Relaxed point defects in Cu2CdSiS4 (Pmn21)

Each is one defect in a periodic cell, named by the atoms that it adds and removes. Nearby atoms may have rearranged, and its site needn't be the most stable one. Unless it was free, the lattice is the bulk crystal's, which may come from another functional.

One Cu vacancy (Cd8Cu15S32Si8), relaxed in r2SCAN:
63
Lattice="7.6111 6.4395 -6.2391 15.2221 0 -12.4783 0 0 -12.4783" pbc="T T T"
Cu 20.932 5.307 -28.071
S 16.906 5.415 -25.786
S 21.095 5.393 -25.778
Cd 18.978 4.109 -24.987
S 15.202 4.575 -22.854
S 13.129 1.033 -22.666
S 19.028 4.123 -22.433
Cd 15.302 2.207 -21.916
Cu 13.297 5.309 -21.823
Cu 17.134 5.297 -21.846
Cu 20.909 5.31 -21.834
S 11.421 1.901 -19.723
S 9.283 5.448 -19.552
S 16.914 5.408 -19.555
S 13.51 5.412 -19.539
S 21.128 5.418 -19.549
S 15.218 2.302 -19.344
Si 15.211 4.37 -18.756
Cu 9.504 1.132 -18.723
Cu 13.335 1.127 -18.717
Cd 19.031 4.227 -18.719
Cd 11.349 4.268 -18.742
S 15.22 4.532 -16.613
S 7.618 4.554 -16.621
S 5.519 1.025 -16.436
S 9.727 1.025 -16.436
S 13.143 1.04 -16.427
S 11.414 4.132 -16.189
S 19.033 4.132 -16.182
Si 3.825 2.049 -15.6
Si 11.43 2.056 -15.635
Cd 7.616 2.227 -15.611
Cu 13.311 5.313 -15.607
Cu 17.128 5.297 -15.59
Cu 9.526 5.352 -15.612
Cd 15.265 2.21 -15.521
S 3.747 1.813 -13.509
S 11.419 1.876 -13.494
S 9.294 5.417 -13.32
S 13.497 5.435 -13.319
S 7.605 2.306 -13.066
S 15.255 2.324 -13.016
Cu 9.502 1.128 -12.475
Cu 5.681 1.154 -12.487
Cu 13.356 1.157 -12.48
Cd 11.405 4.217 -12.502
Si 7.594 4.385 -12.516
Si 15.189 4.373 -12.524
S 7.607 4.562 -10.376
S 2.153 1.029 -10.247
S 5.518 1.038 -10.191
S 9.722 1.024 -10.19
S 11.407 4.132 -9.955
Si 3.785 2.035 -9.383
Si 11.427 2.055 -9.386
Cd 7.616 2.228 -9.363
Cu 9.512 5.313 -9.338
S 3.804 1.896 -7.235
S 7.601 2.299 -6.826
Si 7.636 4.392 -6.298
Cu 1.885 1.14 -6.238
Cu 5.712 1.143 -6.232
S 2.121 1.032 -3.968
